Relaxed point defects in Sr2ZnO2Cu2Te2 (I4/mmm)

Each is one defect in a periodic cell, named by the atoms that it adds and removes. Nearby atoms may have rearranged, and its site needn't be the most stable one. Unless it was free, the lattice is the bulk crystal's, which may come from another functional.

O in place of one Zn atom (Cu18O19Sr18Te18Zn8, charge -2), loosely relaxed in r2SCAN:
81
Lattice="12.4539 0 0 0 12.4539 0 6.227 6.227 9.8461" pbc="T T T"
O 4.2 2.101 0.024
O 8.25 2.113 0.011
O 2.105 4.202 0.032
O 10.335 4.224 0.03
Zn 12.447 4.214 0.042
O 12.456 6.231 0.028
O 10.337 8.247 0.029
O 2.117 8.259 0.034
O 8.241 10.332 0.025
O 4.195 10.358 0.034
O 6.23 12.455 0.024
Zn 8.238 12.45 0.032
O 12.442 2.286 0.09
Zn 12.452 8.243 0.056
O 12.449 10.168 0.11
O 10.163 12.445 0.092
O 2.263 12.455 0.11
Zn 4.196 12.457 0.051
Sr 1.993 2.024 1.582
Sr 10.431 2.024 1.564
Sr 6.219 2.106 1.592
Sr 2.084 6.24 1.601
Sr 6.208 6.238 1.557
Sr 10.342 6.242 1.601
Sr 6.213 10.375 1.602
Sr 1.992 10.468 1.606
Sr 10.431 10.456 1.589
Te 4.106 4.101 3.248
Te 8.353 4.099 3.256
Te 12.45 4.183 3.336
Te 12.442 8.306 3.347
Te 4.1 8.361 3.263
Te 8.347 8.358 3.265
Te 8.29 12.457 3.335
Te 4.163 12.471 3.351
Te 12.44 12.476 3.426
Cu 6.229 3.821 4.758
Cu 3.817 6.223 4.758
Cu 8.629 6.22 4.757
Cu 6.221 8.642 4.766
Cu 14.527 4.177 4.943
Cu 10.399 4.191 4.953
Cu 12.44 6.248 4.96
Cu 10.396 8.229 4.959
Cu 14.506 8.226 4.954
Cu 4.195 10.41 4.953
Cu 8.228 10.413 4.955
Cu 12.429 10.39 5.024
Cu 10.345 12.432 5.031
Cu 14.546 12.434 5.014
Cu 6.244 12.453 4.964
Cu 4.182 14.538 4.961
Cu 8.232 14.505 4.96
Cu 12.431 14.587 5.021
Te 6.219 6.228 5.806
Te 10.365 6.214 6.635
Te 14.526 6.204 6.633
Te 10.314 10.314 6.593
Te 14.567 10.321 6.585
Te 6.216 10.377 6.643
Te 6.214 14.54 6.636
Te 10.318 14.567 6.592
Te 14.562 14.559 6.59
O 6.231 6.202 7.785
Sr 12.45 12.435 8.226
Sr 8.078 8.062 8.339
Sr 16.826 8.061 8.321
Sr 12.458 8.319 8.266
Sr 8.342 12.444 8.279
Sr 16.568 12.447 8.274
Sr 12.451 16.553 8.275
Sr 16.824 16.797 8.343
Sr 8.094 16.8 8.361
Zn 10.35 10.351 9.818
O 12.448 10.402 9.833
Zn 14.543 10.36 9.819
O 10.401 12.445 9.838
O 14.481 12.46 9.834
O 12.432 14.502 9.843
Zn 14.541 14.547 9.825
Zn 10.353 14.556 9.826

O in place of one Zn atom (Cu18O19Sr18Te18Zn8, charge -4), loosely relaxed in r2SCAN:
81
Lattice="12.4539 0 0 0 12.4539 0 6.227 6.227 9.8461" pbc="T T T"
Sr 10.662 1.775 1.529
Sr 6.225 2.151 1.519
Sr 2.107 6.225 1.533
Sr 6.213 6.236 1.461
Sr 10.304 6.229 1.515
Sr 6.226 10.343 1.533
Sr 1.629 1.728 1.624
Sr 10.7 10.799 1.602
Sr 1.601 10.84 1.69
O 12.357 12.526 1.701
Te 4.095 4.121 3.214
Te 8.314 4.139 3.226
Te 12.412 4.174 3.206
Te 12.423 8.287 3.176
Te 4.1 8.356 3.217
Te 8.33 8.353 3.219
Te 4.164 12.481 3.172
Te 8.278 12.484 3.206
Te 12.487 12.427 4.528
Cu 6.194 4.153 4.807
Cu 14.454 4.161 4.828
Cu 4.237 6.244 4.794
Cu 8.304 6.254 4.812
Cu 6.203 8.222 4.801
Cu 14.443 8.229 4.829
Cu 8.292 10.448 4.832
Cu 4.228 10.46 4.835
Cu 10.38 4.153 4.867
Cu 12.46 6.251 4.909
Cu 10.413 8.238 4.868
Cu 6.199 12.44 4.906
Cu 4.22 14.49 4.863
Cu 8.308 14.522 4.863
Cu 12.456 9.913 5.213
Cu 15 12.446 5.214
Cu 9.966 12.453 5.172
Cu 12.451 14.946 5.174
Te 6.261 6.194 6.482
Te 10.381 6.202 6.497
Te 14.556 6.201 6.456
Te 6.252 10.347 6.468
Te 6.255 14.527 6.491
Te 10.254 10.236 6.603
Te 14.685 10.219 6.575
Te 10.266 14.642 6.619
Te 14.674 14.652 6.592
Sr 12.48 12.429 8.07
Sr 12.471 8.292 8.198
Sr 8.333 12.435 8.215
Sr 16.619 12.436 8.2
Sr 12.472 16.571 8.213
Sr 16.688 8.218 8.28
Sr 16.679 16.635 8.338
Sr 8.274 8.23 8.355
Sr 8.274 16.635 8.409
O 16.347 6.228 9.689
O 6.221 8.552 9.701
O 8.545 6.231 9.789
Zn 10.455 6.227 9.836
O 12.462 6.225 9.797
Zn 14.448 6.224 9.774
O 10.493 8.343 9.758
O 14.451 8.346 9.775
Zn 10.36 10.354 9.797
O 12.46 10.417 9.77
Zn 14.552 10.357 9.775
Zn 6.226 10.454 9.777
O 8.344 10.455 9.785
O 16.564 10.456 9.771
O 6.229 12.443 9.798
O 10.414 12.447 9.788
O 14.494 12.45 9.77
Zn 6.228 14.449 9.831
O 8.344 14.42 9.78
O 16.569 14.421 9.761
Zn 10.362 14.545 9.822
O 12.46 14.487 9.787
Zn 14.554 14.544 9.791
O 6.221 16.359 9.777
O 10.491 16.562 9.775
O 14.451 16.557 9.791

O in place of one Zn atom (Cu18O19Sr18Te18Zn8, charge -3, atomic moments summing to 0.7 μB), loosely relaxed in r2SCAN:
81
Lattice="12.4539 0 0 0 12.4539 0 6.227 6.227 9.8461" pbc="T T T"
Sr 10.606 1.84 1.501
Sr 6.223 2.138 1.535
Sr 6.207 6.242 1.525
Sr 10.313 6.233 1.536
Sr 1.735 1.816 1.562
Sr 2.1 6.229 1.553
Sr 6.222 10.352 1.551
Sr 1.715 10.732 1.613
Sr 10.627 10.706 1.554
O 12.389 12.507 1.85
Te 4.084 4.113 3.229
Te 8.315 4.134 3.231
Te 12.415 4.162 3.215
Te 12.431 8.297 3.187
Te 4.091 8.358 3.229
Te 8.335 8.363 3.229
Te 4.152 12.478 3.184
Te 8.291 12.487 3.217
Te 12.462 12.446 4.185
Cu 6.187 4.137 4.81
Cu 4.229 6.24 4.799
Cu 8.32 6.261 4.811
Cu 6.206 8.226 4.802
Cu 10.372 4.128 4.877
Cu 14.447 4.155 4.853
Cu 12.474 6.254 4.895
Cu 10.415 8.251 4.878
Cu 14.441 8.253 4.857
Cu 4.202 10.464 4.858
Cu 8.302 10.452 4.855
Cu 6.195 12.433 4.896
Cu 4.205 14.486 4.88
Cu 8.325 14.53 4.873
Cu 12.453 9.998 5.14
Cu 10.019 12.456 5.14
Cu 14.91 12.452 5.141
Cu 12.449 14.888 5.138
Te 6.263 6.19 6.466
Te 10.387 6.2 6.488
Te 14.56 6.205 6.466
Te 6.251 10.345 6.473
Te 6.254 14.521 6.489
Te 10.3 10.279 6.593
Te 14.623 10.28 6.577
Te 10.301 14.6 6.62
Te 14.628 14.606 6.589
Sr 12.469 8.292 8.21
Sr 8.332 12.436 8.229
Sr 12.473 12.434 8.163
Sr 16.616 12.438 8.208
Sr 12.47 16.573 8.226
Sr 8.272 8.224 8.302
Sr 16.688 8.221 8.253
Sr 8.273 16.634 8.346
Sr 16.684 16.634 8.294
O 16.381 6.228 9.706
O 6.222 8.527 9.712
O 8.519 6.23 9.771
Zn 10.444 6.226 9.822
O 12.466 6.221 9.802
Zn 14.466 6.224 9.77
O 10.469 8.333 9.777
O 14.468 8.34 9.791
Zn 6.225 10.442 9.78
O 8.343 10.43 9.807
Zn 10.36 10.351 9.824
O 12.457 10.413 9.797
Zn 14.551 10.355 9.809
O 16.565 10.441 9.789
O 6.232 12.442 9.804
O 10.411 12.448 9.81
O 14.493 12.45 9.796
O 8.338 14.444 9.799
O 16.575 14.438 9.778
Zn 6.229 14.46 9.82
Zn 10.359 14.549 9.836
O 12.457 14.494 9.811
Zn 14.555 14.544 9.822
O 6.222 16.383 9.766
O 10.464 16.57 9.795
O 14.476 16.561 9.807

Te in place of one Sr atom (Cu18O18Sr17Te19Zn9, charge +2), loosely relaxed in r2SCAN:
81
Lattice="12.4539 0 0 0 12.4539 0 6.227 6.227 9.8461" pbc="T T T"
O 2.214 4.2 0.01
O 0.034 6.162 0.004
O 2.063 8.257 0.007
Zn 12.461 8.293 0.018
O 8.258 10.249 0.008
O 0.01 10.376 0.013
O 4.183 10.414 0.012
O 2.036 12.448 0.015
Zn 4.151 12.449 0.011
O 6.297 12.422 0.005
O 6.205 4.08 0.167
O 8.346 6.261 0.167
Zn 4.025 8.438 0.195
Sr 2.088 2.069 1.6
Sr 6.24 2.059 1.633
Sr 10.349 2.115 1.563
Sr 6.334 6.108 1.613
Sr 2.024 6.202 1.631
Sr 10.385 6.219 1.632
Sr 6.25 10.44 1.631
Sr 10.397 10.359 1.6
Sr 1.999 10.456 1.67
Te 4.199 8.252 3.145
Te 12.489 4.167 3.248
Te 8.303 12.417 3.247
Te 4.156 4.133 3.327
Te 8.323 8.303 3.322
Te 12.483 8.312 3.327
Te 4.143 12.424 3.323
Te 12.41 12.508 3.327
Te 8.375 4.088 3.445
Cu 6.212 4.229 4.931
Cu 10.535 4.275 4.906
Cu 8.208 6.246 4.925
Cu 12.435 6.221 4.928
Cu 4.217 6.266 4.895
Cu 6.194 8.231 4.897
Cu 14.651 8.324 4.903
Cu 10.422 8.413 4.934
Cu 4.138 10.259 4.908
Cu 12.469 10.403 4.914
Cu 6.25 12.449 4.92
Cu 14.509 12.443 4.917
Cu 10.272 12.465 4.888
Cu 8.179 14.373 4.901
Cu 4.031 14.488 4.935
Cu 12.438 14.648 4.885
Cu 14.525 4.04 4.958
Cu 8.417 10.386 4.96
Te 14.555 6.202 6.484
Te 10.368 6.266 6.542
Te 6.258 10.354 6.494
Te 14.536 10.37 6.542
Te 6.186 14.524 6.541
Te 10.339 14.569 6.46
Te 6.205 6.24 6.603
Te 10.458 10.459 6.61
Te 14.438 14.456 6.61
Sr 8.32 8.303 8.238
Sr 12.51 8.275 8.248
Sr 16.593 8.317 8.21
Sr 8.249 12.426 8.213
Sr 16.624 12.402 8.241
Sr 16.61 16.578 8.233
Sr 12.474 16.673 8.209
Te 12.024 12.885 8.268
Sr 8.27 16.63 8.274
O 10.525 12.54 9.568
O 12.338 14.405 9.552
Zn 14.553 6.233 9.836
Zn 18.661 6.244 9.827
O 10.391 8.215 9.827
O 14.538 8.319 9.819
O 6.243 8.354 9.836
Zn 10.434 10.273 9.814
Zn 14.493 10.411 9.753
O 16.57 10.392 9.823
Zn 18.672 10.367 9.838
Zn 14.631 14.481 9.814
O 16.68 14.503 9.825
O 16.586 18.656 9.835

Te in place of one Sr atom (Cu18O18Sr17Te19Zn9, charge -2, atomic moments summing to 1.3 μB), relaxed in r2SCAN:
81
Lattice="12.4539 0 0 0 12.4539 0 6.227 6.227 9.8461" pbc="T T T"
O 2 0.018 0.004
Zn 12.415 0.02 0.016
O 12.427 2.112 0.002
Zn 8.236 4.189 0.026
Zn 8.249 8.281 0.04
O 12.415 10.421 0.005
Zn 8.289 12.444 0.032
O 6.178 3.967 0.187
O 3.94 6.28 0.158
O 8.465 6.265 0.193
O 6.185 8.527 0.198
Sr 6.192 6.26 1.255
Sr 6.22 2.016 1.649
Sr 2.093 2.093 1.59
Sr 10.338 2.124 1.601
Sr 10.412 6.237 1.634
Sr 2.017 6.256 1.616
Sr 2.042 10.418 1.598
Sr 10.369 10.38 1.601
Sr 6.216 10.458 1.667
Te 4.2 4.228 3.225
Te 4.165 8.298 3.243
Te 8.242 8.255 3.239
Te 8.257 4.208 3.258
Te 12.48 4.187 3.265
Te 12.449 8.312 3.279
Te 4.172 12.479 3.329
Te 8.375 12.452 3.285
Te 12.45 12.507 3.284
Cu 10.366 4.265 4.82
Cu 10.314 8.119 4.823
Cu 8.12 10.327 4.828
Cu 8.098 14.565 4.819
Cu 6.225 4.063 4.931
Cu 14.644 4.16 4.875
Cu 8.335 6.236 4.935
Cu 4.038 6.26 4.916
Cu 12.359 6.254 4.903
Cu 14.593 8.212 4.876
Cu 6.21 8.364 4.916
Cu 4.17 10.324 4.881
Cu 12.514 10.348 4.882
Cu 14.569 12.338 4.898
Cu 6.336 12.417 4.894
Cu 4.165 14.681 4.865
Cu 12.394 14.689 4.943
Cu 11.286 12.463 5.591
Te 10.245 10.231 6.391
Te 10.195 14.655 6.439
Te 6.183 6.227 6.489
Te 14.565 10.274 6.504
Te 14.55 14.54 6.465
Te 10.365 6.196 6.602
Te 14.454 6.194 6.557
Te 6.177 10.387 6.593
Te 6.165 14.477 6.58
Te 12.508 12.448 7.775
Sr 8.295 8.28 8.245
Sr 16.571 8.283 8.248
Sr 8.377 12.427 8.232
Sr 8.242 16.613 8.249
Sr 16.588 16.584 8.245
Sr 12.43 8.329 8.28
Sr 16.524 12.429 8.274
Sr 12.441 16.518 8.275
O 16.585 6.249 9.839
O 10.357 8.208 9.836
O 14.522 8.299 9.836
O 8.357 10.325 9.806
Zn 6.219 10.371 9.813
Zn 10.406 10.427 9.83
O 16.556 10.359 9.829
O 6.238 12.385 9.834
Zn 6.217 14.526 9.819
Zn 10.381 14.527 9.842
O 16.668 14.528 9.833
O 8.226 14.577 9.823
O 10.292 16.649 9.836
O 14.584 16.569 9.832
O 12.478 18.636 9.834
Zn 10.365 18.663 9.829

Te in place of one Sr atom (Cu18O18Sr17Te19Zn9, charge -4), relaxed in r2SCAN:
81
Lattice="12.4539 0 0 0 12.4539 0 6.227 6.227 9.8461" pbc="T T T"
O 12.467 6.074 0.041
Zn 12.452 8.225 0.035
O 6.214 8.552 0.114
O 3.897 6.397 0.331
O 8.537 6.369 0.34
O 6.185 4.097 0.855
Sr 6.203 6.389 1.407
Sr 2.137 2.145 1.542
Sr 6.213 1.977 1.613
Sr 10.279 2.159 1.55
Sr 2.05 10.426 1.562
Sr 6.214 10.447 1.606
Sr 10.358 10.41 1.564
Sr 1.992 6.146 1.711
Sr 10.443 6.15 1.713
Te 4.203 8.262 3.185
Te 8.219 8.25 3.191
Te 12.448 8.316 3.167
Te 12.44 12.491 3.154
Te 4.142 12.506 3.256
Te 8.296 12.515 3.268
Te 4.159 4.162 3.373
Te 8.264 4.163 3.367
Te 12.446 4.032 3.465
Cu 10.371 7.995 4.693
Cu 14.521 7.993 4.692
Cu 4.549 10.342 4.684
Cu 7.886 10.337 4.679
Cu 12.455 6.297 4.839
Cu 4.112 6.282 4.92
Cu 8.344 6.266 4.928
Cu 6.208 8.371 4.918
Cu 6.215 12.354 4.884
Cu 10.365 12.579 4.883
Cu 14.53 12.565 4.858
Cu 10.237 4 5.009
Cu 14.651 3.994 5.028
Cu 6.212 4.107 5.011
Cu 4.069 14.564 5.009
Cu 8.379 14.575 5.018
Cu 12.449 14.242 5.097
Cu 12.448 11.381 5.596
Te 10.103 10.19 6.044
Te 14.791 10.191 6.041
Te 6.224 6.286 6.541
Te 10.414 6.162 6.558
Te 14.501 6.174 6.566
Te 6.222 14.433 6.553
Te 6.221 10.411 6.7
Te 14.517 14.445 6.674
Te 10.383 14.467 6.683
Sr 12.449 8.417 8.083
Te 12.463 11.695 8.095
Sr 8.421 8.354 8.198
Sr 16.497 8.37 8.204
Sr 12.471 16.529 8.233
Sr 8.252 16.597 8.222
Sr 16.655 16.58 8.223
Sr 8.435 12.39 8.324
Sr 16.473 12.378 8.333
Zn 10.398 6.241 9.731
Zn 14.499 6.253 9.721
O 10.484 8.286 9.702
O 14.409 8.357 9.716
Zn 6.211 6.334 9.79
O 8.342 6.318 9.814
O 16.517 6.333 9.816
O 6.222 8.352 9.815
Zn 6.219 10.341 9.777
O 8.425 10.334 9.835
O 16.517 10.343 9.842
Zn 14.255 10.529 9.791
Zn 10.612 10.551 9.783
Zn 10.407 14.539 9.83
Zn 14.476 14.514 9.827
O 8.149 14.615 9.787
O 16.751 14.58 9.792
O 10.288 16.619 9.81
O 14.619 16.581 9.8
O 18.658 16.811 9.814
O 12.476 18.588 9.798

Te in place of one Sr atom (Cu18O18Sr17Te19Zn9, charge +1, atomic moments summing to 0.7 μB), loosely relaxed in r2SCAN:
81
Lattice="12.4539 0 0 0 12.4539 0 6.227 6.227 9.8461" pbc="T T T"
O 2.211 4.181 0.004
O 0.047 6.159 0
O 8.27 10.24 0.003
O 4.17 10.411 0
O 6.297 12.407 0.001
O 6.205 4.025 0.218
O 8.423 6.261 0.219
Zn 4.034 8.42 0.161
Sr 2.093 2.059 1.603
Sr 10.351 2.106 1.581
Sr 6.322 6.132 1.567
Sr 2.039 6.183 1.611
Sr 2.013 10.445 1.633
Sr 6.269 10.418 1.611
Sr 10.4 10.359 1.602
Sr 6.22 2.03 1.663
Sr 10.423 6.24 1.661
Te 4.209 8.248 3.13
Te 8.324 4.136 3.318
Te 12.483 4.147 3.257
Te 12.521 8.312 3.321
Te 4.141 12.399 3.329
Te 8.315 12.426 3.257
Te 12.422 12.488 3.291
Te 4.131 4.119 3.362
Te 8.334 8.327 3.355
Cu 10.424 4.411 4.834
Cu 8.041 14.487 4.832
Cu 6.257 4.192 4.925
Cu 8.258 6.203 4.922
Cu 12.446 6.205 4.914
Cu 4.198 6.28 4.9
Cu 6.18 8.25 4.899
Cu 14.703 8.272 4.916
Cu 10.464 8.507 4.928
Cu 4.181 10.209 4.915
Cu 12.498 10.408 4.91
Cu 6.26 12.449 4.913
Cu 14.502 12.412 4.913
Cu 10.329 12.531 4.905
Cu 3.937 14.452 4.933
Cu 12.372 14.585 4.902
Cu 14.491 3.971 4.976
Cu 8.483 10.424 4.978
Te 10.194 14.71 6.359
Te 14.551 6.169 6.502
Te 10.385 6.34 6.544
Te 6.283 10.349 6.504
Te 14.575 10.333 6.528
Te 6.109 14.513 6.538
Te 6.214 6.241 6.578
Te 10.509 10.514 6.637
Te 14.387 14.404 6.642
Sr 8.331 8.317 8.236
Sr 16.601 8.306 8.222
Sr 8.282 12.466 8.196
Sr 8.265 16.642 8.241
Sr 12.436 16.628 8.197
Sr 16.594 16.573 8.232
Sr 12.527 8.292 8.278
Sr 16.612 12.384 8.276
Te 12.025 12.869 8.277
O 10.495 12.529 9.632
O 12.346 14.413 9.63
O 8.275 6.225 9.844
Zn 14.548 6.226 9.841
Zn 18.667 6.241 9.827
O 10.392 8.211 9.837
O 6.249 8.34 9.834
O 14.55 8.308 9.828
Zn 10.441 10.282 9.838
Zn 6.225 10.365 9.84
Zn 14.499 10.408 9.833
O 16.587 10.366 9.828
Zn 6.24 14.527 9.838
O 8.282 14.501 9.844
Zn 14.627 14.469 9.833
O 16.697 14.518 9.834
O 6.238 16.621 9.843
Zn 10.38 18.671 9.841
O 16.582 18.651 9.834

Te in place of one Sr atom (Cu18O18Sr17Te19Zn9, charge -1, atomic moments summing to 0.7 μB), loosely relaxed in r2SCAN:
81
Lattice="12.4539 0 0 0 12.4539 0 6.227 6.227 9.8461" pbc="T T T"
O 2.002 0.02 0.032
O 10.358 0.027 0.008
Zn 12.417 0.025 0.041
O 12.431 2.122 0.013
Zn -0.001 8.301 0
Zn 8.255 8.285 0
O 2.001 8.356 0.005
O 4.07 10.423 0.018
O 12.409 10.424 0.026
Zn 4.142 12.426 0.021
O 6.273 12.397 0.009
Zn 8.304 12.446 0.046
O 6.186 3.991 0.127
O 3.942 6.293 0.146
O 8.428 6.263 0.09
O 6.178 8.519 0.157
Sr 6.195 6.264 1.192
Sr 2.128 2.106 1.597
Sr 6.257 2.053 1.635
Sr 10.355 2.126 1.599
Sr 10.384 6.212 1.599
Sr 2.051 6.271 1.635
Sr 2.056 10.407 1.618
Sr 10.367 10.36 1.602
Sr 6.208 10.424 1.67
Te 4.26 4.264 3.205
Te 8.221 8.226 3.21
Te 8.33 4.167 3.33
Te 12.523 4.172 3.266
Te 12.423 8.286 3.276
Te 8.386 12.433 3.281
Te 4.211 12.509 3.331
Te 12.481 12.482 3.286
Te 4.115 8.358 3.358
Cu 10.274 8.017 4.784
Cu 8.067 10.291 4.806
Cu 8.166 14.514 4.847
Cu 6.256 4.121 4.949
Cu 10.471 4.137 4.851
Cu 14.736 4.255 4.863
Cu 8.25 6.247 4.948
Cu 12.358 6.223 4.914
Cu 4.108 6.252 4.935
Cu 6.24 8.276 4.93
Cu 14.477 8.393 4.931
Cu 12.508 10.309 4.866
Cu 4.006 10.436 4.937
Cu 6.368 12.432 4.918
Cu 14.635 12.381 4.885
Cu 12.36 14.63 4.917
Cu 4.236 14.742 4.862
Cu 11.001 12.387 5.362
Te 10.204 10.142 6.353
Te 14.594 14.611 6.417
Te 14.475 6.264 6.533
Te 10.344 6.135 6.578
Te 6.179 6.218 6.568
Te 6.135 10.366 6.554
Te 14.443 10.412 6.643
Te 6.221 14.504 6.576
Te 10.261 14.596 6.573
Te 12.337 12.501 7.541
Sr 16.598 16.594 8.249
Sr 8.285 8.258 8.266
Sr 12.407 8.278 8.291
Sr 16.568 8.291 8.264
Sr 8.342 12.385 8.259
Sr 16.575 12.462 8.267
Sr 8.231 16.624 8.3
Sr 12.481 16.557 8.285
O 10.375 8.188 9.841
O 14.526 8.306 9.845
O 8.387 10.309 9.796
Zn 6.226 10.368 9.828
Zn 10.414 10.424 9.828
Zn 14.476 10.407 9.811
O 16.562 10.369 9.834
O 6.261 12.374 9.843
Zn 10.369 14.54 9.836
O 16.681 14.515 9.83
O 14.601 16.557 9.82

Te in place of one Sr atom (Cu18O18Sr17Te19Zn9, charge -3, atomic moments summing to 0.7 μB), loosely relaxed in r2SCAN:
81
Lattice="12.4539 0 0 0 12.4539 0 6.227 6.227 9.8461" pbc="T T T"
Zn 8.279 0.02 0.023
Zn 8.157 4.24 0.033
O 12.425 6.105 0.011
Zn 4.187 8.351 0.038
O 4.047 10.402 0.005
O 6.241 8.563 0.123
O 8.444 6.311 0.158
O 3.943 6.442 0.366
O 6.248 4.044 0.636
Sr 6.207 6.363 1.367
Sr 2.098 2.164 1.564
Sr 10.283 2.166 1.574
Sr 1.988 6.215 1.644
Sr 10.374 6.225 1.608
Sr 2.022 10.432 1.579
Sr 10.338 10.418 1.589
Sr 6.184 10.492 1.638
Sr 6.148 1.994 1.698
Te 4.184 8.315 3.218
Te 8.239 8.264 3.219
Te 12.449 8.288 3.158
Te 12.381 12.533 3.169
Te 12.411 4.15 3.348
Te 4.123 4.217 3.347
Te 8.207 4.248 3.291
Te 8.298 12.568 3.257
Te 4.013 12.524 3.363
Cu 7.859 10.426 4.593
Cu 10.396 7.968 4.712
Cu 14.51 8.041 4.758
Cu 12.582 10.303 4.82
Cu 4.524 10.366 4.767
Cu 6.178 12.407 4.842
Cu 10.207 4.145 4.898
Cu 4.141 6.327 4.923
Cu 12.457 6.283 4.883
Cu 6.21 8.398 4.934
Cu 8.282 14.671 4.925
Cu 14.544 3.971 4.969
Cu 6.18 4.076 4.98
Cu 8.392 6.261 4.951
Cu 12.534 14.57 4.969
Cu 4.124 14.669 5.02
Cu 14.068 12.405 5.138
Cu 11.458 12.384 5.657
Te 10.082 10.202 5.971
Te 14.805 10.193 6.224
Te 14.511 6.154 6.547
Te 6.25 6.269 6.52
Te 10.35 14.574 6.511
Te 10.43 6.185 6.6
Te 6.234 14.455 6.575
Te 6.293 10.429 6.687
Te 14.524 14.454 6.66
Te 12.171 11.606 7.972
Sr 8.401 8.34 8.224
Sr 12.475 8.348 8.236
Sr 16.566 8.312 8.235
Sr 8.269 16.591 8.229
Sr 16.64 16.609 8.234
Sr 8.536 12.438 8.276
Sr 16.504 12.384 8.255
Sr 12.464 16.555 8.255
Zn 10.365 6.239 9.819
Zn 6.218 6.295 9.829
O 8.271 6.292 9.822
O 16.627 6.313 9.835
O 10.411 8.267 9.789
O 14.478 8.277 9.769
O 6.24 8.417 9.831
Zn 6.226 10.385 9.769
O 8.457 10.383 9.817
O 16.465 10.355 9.821
Zn 10.526 10.503 9.811
Zn 6.199 14.515 9.783
Zn 14.47 14.523 9.764
O 8.158 14.584 9.777
O 16.675 14.555 9.802
O 14.617 16.653 9.813
O 18.652 16.705 9.832
O 12.425 18.628 9.823

Te in place of one Cu atom (Cu17O18Sr18Te19Zn9, charge +3), loosely relaxed in r2SCAN:
81
Lattice="12.4539 0 0 0 12.4539 0 6.227 6.227 9.8461" pbc="T T T"
O 4.144 2.082 0.016
O 8.316 2.079 0.016
O 2.059 4.149 0.045
O 10.396 4.154 0.045
Zn 12.456 4.152 0.034
O 12.458 6.233 0.019
O 12.458 10.382 0.021
O 2.065 12.459 0.049
O 10.389 12.454 0.045
Zn 12.455 12.457 0.042
O 12.451 2.072 0.113
Sr 2.085 2.088 1.602
Sr 6.218 2.095 1.582
Sr 10.345 2.094 1.599
Sr 2.129 6.291 1.563
Sr 6.206 6.27 1.571
Sr 10.297 6.294 1.559
Sr 2.148 10.332 1.558
Sr 10.298 10.34 1.561
Sr 6.224 10.369 1.57
Te 12.45 8.288 3.231
Te 4.179 12.431 3.243
Te 4.137 4.2 3.265
Te 8.262 4.209 3.25
Te 4.155 8.318 3.301
Te 8.295 8.311 3.299
Te 8.304 12.432 3.269
Te 12.427 4.526 3.362
Te 12.482 12.023 3.381
Cu 4.465 14.539 4.709
Cu 7.926 14.554 4.689
Cu 6.198 4.136 4.92
Cu 14.547 4.17 4.926
Cu 10.261 4.282 4.916
Cu 8.322 6.247 4.927
Cu 4.176 6.258 4.923
Cu 6.219 8.296 4.918
Cu 10.387 8.305 4.92
Cu 14.519 8.275 4.92
Cu 4.174 10.396 4.921
Cu 8.302 10.377 4.919
Cu 14.665 12.349 4.936
Cu 10.347 12.43 4.922
Cu 6.232 12.468 4.922
Te 12.433 14.487 4.903
Cu 12.463 6.558 5.142
Cu 12.475 9.952 5.176
Te 6.241 6.231 6.54
Te 6.236 10.368 6.538
Te 14.893 14.509 6.496
Te 9.986 14.558 6.474
Te 14.575 6.221 6.579
Te 10.354 6.258 6.6
Te 14.583 10.34 6.593
Te 10.352 10.379 6.573
Te 6.218 14.526 6.602
Sr 12.47 12.422 8.239
Sr 12.464 16.616 8.237
Sr 8.29 8.3 8.271
Sr 12.472 8.294 8.266
Sr 16.649 8.285 8.268
Sr 8.265 12.379 8.275
Sr 16.675 12.374 8.274
Sr 8.255 16.677 8.279
Sr 16.672 16.662 8.274
O 12.449 14.529 9.73
Zn 10.387 6.237 9.84
O 12.459 6.222 9.829
Zn 14.527 6.235 9.837
Zn 10.384 10.375 9.844
O 12.456 10.39 9.826
Zn 14.528 10.377 9.841
O 10.377 12.462 9.794
O 14.531 12.471 9.789
Zn 6.228 14.531 9.839
O 8.307 14.534 9.816
Zn 10.381 14.53 9.798
Zn 14.529 14.531 9.797
O 16.609 14.534 9.815
O 10.383 16.598 9.792
O 14.526 16.591 9.795

Te in place of one Cu atom (Cu17O18Sr18Te19Zn9, charge +1), relaxed in r2SCAN:
81
Lattice="12.4539 0 0 0 12.4539 0 6.227 6.227 9.8461" pbc="T T T"
Zn 4.15 0.012 0.018
O 6.222 0.013 0.017
Zn 4.15 4.145 0.017
O 6.223 4.143 0.015
O 2.05 4.152 0.036
Zn 12.453 12.433 0.007
O 2.05 12.458 0.039
O 4.123 2.08 0.05
O 12.461 2.078 0.057
Sr 10.306 2.085 1.463
Sr 2.163 6.286 1.531
Sr 10.337 6.255 1.526
Sr 2.17 10.339 1.529
Sr 10.334 10.362 1.525
Sr 2.052 2.09 1.641
Sr 6.241 2.094 1.645
Sr 6.252 6.245 1.577
Sr 6.248 10.386 1.575
Te 12.48 8.292 3.161
Te 4.192 4.162 3.289
Te 8.362 4.163 3.293
Te 4.195 8.307 3.314
Te 8.328 8.308 3.268
Te 4.195 12.461 3.287
Te 8.35 12.451 3.268
Te 12.59 4.709 3.514
Te 12.593 11.878 3.504
Te 11.91 14.514 4.201
Cu 6.295 4.14 4.911
Cu 4.121 6.226 4.926
Cu 8.3 6.251 4.905
Cu 6.302 8.294 4.916
Cu 10.356 8.301 4.892
Cu 14.609 8.296 4.924
Cu 4.133 10.398 4.923
Cu 8.294 10.378 4.897
Cu 6.297 12.44 4.905
Cu 4.017 14.54 4.925
Cu 8.104 14.522 4.866
Cu 10.331 4.237 5.011
Cu 10.273 12.401 5.02
Cu 14.785 4.186 5.091
Cu 14.792 12.42 5.092
Cu 12.471 6.856 5.286
Cu 12.472 9.735 5.28
Te 6.229 6.226 6.525
Te 6.236 10.369 6.53
Te 6.149 14.517 6.535
Te 10.329 6.284 6.611
Te 14.576 6.277 6.643
Te 10.335 10.334 6.595
Te 14.576 10.324 6.634
Te 14.498 14.533 6.633
Te 10.185 14.542 6.661
Sr 16.675 8.292 8.201
Sr 8.255 12.409 8.225
Sr 12.445 12.423 8.221
Sr 16.625 12.455 8.196
Sr 8.247 16.633 8.224
Sr 12.448 16.62 8.223
Sr 16.629 16.584 8.195
Sr 8.276 8.292 8.285
Sr 12.446 8.296 8.331
Zn 14.532 14.529 9.672
Zn 14.531 6.226 9.766
O 16.635 6.216 9.821
O 14.52 8.306 9.826
Zn 6.227 10.4 9.838
Zn 14.531 10.381 9.765
O 16.636 10.394 9.82
O 10.39 12.434 9.801
O 14.518 12.435 9.798
O 6.234 12.484 9.791
Zn 6.229 14.529 9.766
O 8.333 14.53 9.819
Zn 10.399 14.531 9.752
O 12.45 14.531 9.823
O 16.601 14.529 9.827
O 6.234 16.575 9.786
O 10.389 16.627 9.802
O 14.518 16.623 9.799
